Relaxed point defects in MoPt3Si4 (Pnma)

Each is one defect in a periodic cell, named by the atoms that it adds and removes. Nearby atoms may have rearranged, and its site needn't be the most stable one. Unless it was free, the lattice is the bulk crystal's, which may come from another functional.

One interstitial Cl atom (ClMo16Pt48Si64), relaxed in r2SCAN with the lattice free:
129
Lattice="5.5227 0 24.5632 0.0494 7.0347 -24.5745 -0.0987 0 49.149" pbc="T T T"
Pt 0.108 6.155 -14.004
Si 1.874 6.155 -9.509
Mo 2.759 6.155 -7.067
Si 0.934 4.398 -6.707
Pt 2.772 6.155 -4.141
Si 1.003 4.394 -3.569
Pt 2.757 4.399 -1.825
Si 1.79 2.64 -0.494
Si 1.793 6.155 -0.492
Pt 0.038 2.634 1.166
Pt 0.029 6.155 1.152
Pt 2.827 6.155 1.774
Si 0.889 4.401 2.649
Si 0.894 0.878 2.657
Si 4.59 6.155 3.534
Pt 2.8 4.424 4.097
Mo 0.053 0.87 5.114
Mo 0.013 4.41 5.089
Si 1.838 2.68 5.434
Si 1.836 6.155 5.494
Si 4.636 6.155 6.693
Mo 2.798 4.418 7.054
Pt 0.04 4.318 8.004
Si 1.74 2.684 8.643
Si 1.776 6.155 8.595
Si 3.636 4.411 9.558
Pt 0.308 6.155 10.498
Pt 2.93 6.155 11.093
Pt 2.703 2.649 11.191
Si 0.865 0.982 11.839
Si 1.011 4.35 11.822
Si 4.493 2.644 12.773
Si 4.548 6.155 12.816
Pt 2.689 4.432 13.541
Pt 2.604 1.046 13.665
Pt 5.447 4.401 14.134
Si 1.834 2.724 15.094
Si 1.858 6.155 15.059
Si 3.734 0.871 15.931
Si 3.741 4.401 15.928
Pt 5.493 2.642 16.491
Pt 5.5 6.155 16.49
Mo 2.702 2.645 17.502
Mo 2.704 6.155 17.498
Si 0.885 0.878 17.868
Si 0.879 4.4 17.869
Si 3.669 0.881 19.069
Si 3.673 4.397 19.065
Mo 5.495 2.638 19.424
Mo 5.498 6.155 19.427
Pt 2.723 2.64 20.434
Pt 2.725 6.155 20.432
Si 0.954 0.881 21.005
Si 0.953 4.397 21.004
Si 4.638 2.637 21.876
Si 4.638 6.155 21.878
Pt 2.707 0.876 22.749
Pt 2.706 4.397 22.752
Pt 5.497 0.88 23.367
Pt 5.494 4.395 23.366
Si 1.741 2.635 24.081
Si 1.739 6.155 24.081
Si 3.741 0.88 25.022
Si 3.74 4.396 25.024
Pt -0.012 2.641 25.741
Pt -0.01 6.155 25.741
Pt 2.777 2.637 26.355
Pt 2.772 6.155 26.358
Si 0.84 0.874 27.223
Si 0.845 4.397 27.231
Si 4.52 2.623 28.102
Si 4.525 6.155 28.08
Pt 2.751 0.851 28.672
Pt 2.751 4.393 28.677
Mo -0.037 0.865 29.664
Mo 0.004 4.405 29.688
Si 1.788 2.596 30.009
Si 1.859 6.155 30.099
Si 4.546 2.612 31.164
Si 4.482 6.155 31.18
Mo 2.749 0.858 31.629
Mo 2.719 4.254 31.586
Pt -0.009 0.957 32.578
Pt 5.493 0.925 32.65
Si 1.69 2.592 33.218
Si 1.408 6.155 33.237
Pt 3.672 6.155 33.488
Si 3.586 0.864 34.132
Si 3.614 3.959 34.059
Pt 5.474 2.703 34.979
Pt 2.654 2.626 35.766
Si 0.961 0.926 36.397
Si 0.815 4.293 36.413
Cl 3.035 6.155 36.621
Si 4.444 2.631 37.347
Si 5.004 6.155 37.349
Pt 2.64 0.843 38.115
Pt 2.554 4.229 38.239
Pt 5.398 0.874 38.708
Pt 5.413 4.333 38.728
Si 1.785 2.552 39.669
Si 3.692 0.874 40.502
Si 3.684 4.404 40.505
Pt 5.458 6.155 41.043
Pt 5.444 2.633 41.066
Mo 2.652 2.631 42.076
Si 0.829 0.875 42.443
Si 3.624 0.878 43.639
Si 3.62 4.395 43.643
Mo 5.446 2.637 43.999
Mo 5.442 6.155 44
Pt 2.674 2.636 45.008
Si 0.903 0.878 45.579
Si 4.588 2.638 46.451
Si 4.586 6.155 46.454
Pt 2.656 0.878 47.327
Pt 5.445 0.88 47.94
Pt 5.447 4.396 47.942
Si 3.691 0.879 49.598
Si 3.691 4.395 49.597
Pt 2.728 2.638 50.93
Si 4.471 2.652 52.677
Pt 2.702 0.882 53.251
Si 4.497 2.663 55.739
Mo 2.669 1.022 56.161
Pt 5.444 4.35 57.225
Si 3.564 1.316 58.634
Pt 5.425 2.573 59.554
Pt 5.364 0.942 63.303
